Relaxed structures: Fm-3m NaBr(110) on Fm-3m Li2Se(110)

1 cell of NaBr(110) on 1 of Li2Se(110), with [1-10] along [1-10]; the film is strained by +1.1% and +1.1% in the plane and −0.7% along its normal. The learned potential PET-MAD placed the film on the substrate, for up to three pairs of terminations. DFT then relaxed up to 6 Å on each side of the interface, with the rest of the substrate held and the rest of the film rigid, and the same atoms of each slab alone.

The interface (9 Br, 18 Li, 9 Na and 9 Se atoms), relaxed in r2SCAN+rVV10:
45
Lattice="4.2101 0 0 0 5.9539 0 0 0 50.4" pbc="T T F"
Se 0.004 5.953 7.422
Li 2.107 1.322 7.526
Li 2.109 4.629 7.52
Li 4.21 1.465 9.504
Se 2.108 2.977 9.465
Li 0 4.489 9.508
Se 0.001 0 11.618
Li 2.105 1.487 11.601
Li 2.109 4.47 11.602
Li 0 1.489 13.696
Se 2.105 2.977 13.696
Li 0 4.465 13.696
Se 0 0 15.801
Li 2.105 1.489 15.801
Li 2.105 4.465 15.801
Li 0 1.489 17.906
Se 2.105 2.977 17.906
Li 0 4.465 17.906
Se 4.206 0.002 20.005
Li 2.1 1.485 20.003
Li 2.101 4.472 20.002
Li 4.201 1.472 22.134
Se 2.096 2.98 22.09
Li 4.201 4.489 22.135
Li 2.094 1.506 24.135
Li 2.093 4.458 24.135
Se 4.192 0.005 24.261
Br 2.043 2.984 26.328
Na 1.996 0.007 26.63
Na 4.129 2.99 28.404
Br 4.109 0.013 28.584
Br 2.011 2.994 30.535
Na 2.006 0.017 30.618
Br 4.113 0.018 32.648
Na 4.113 2.995 32.648
Na 2.007 0.018 34.716
Br 2.007 2.995 34.716
Br 4.113 0.018 36.785
Na 4.113 2.995 36.785
Na 2.005 0.018 38.821
Br 2.008 2.994 38.87
Br 4.112 0.017 40.893
Na 4.119 2.996 41.018
Na 2.004 0.019 42.8
Br 2.014 2.994 43.022

The strained slab of Fm-3m NaBr(110) alone (9 Br and 9 Na atoms), relaxed in r2SCAN+rVV10:
18
Lattice="4.2101 0 0 0 5.9539 0 0 0 30.24" pbc="T T F"
Br 2.001 3.002 6.815
Na 1.993 0.027 7.034
Na 4.105 3.004 8.818
Br 4.101 0.026 8.943
Na 1.996 0.027 11.011
Br 1.998 3.004 10.969
Br 4.103 0.029 13.051
Na 4.103 3.006 13.051
Na 1.997 0.029 15.119
Br 1.997 3.006 15.119
Br 4.103 0.029 17.187
Na 4.103 3.006 17.187
Na 1.995 0.028 19.224
Br 1.998 3.005 19.272
Br 4.102 0.028 21.295
Na 4.109 3.007 21.421
Na 1.994 0.029 23.202
Br 2.004 3.004 23.425
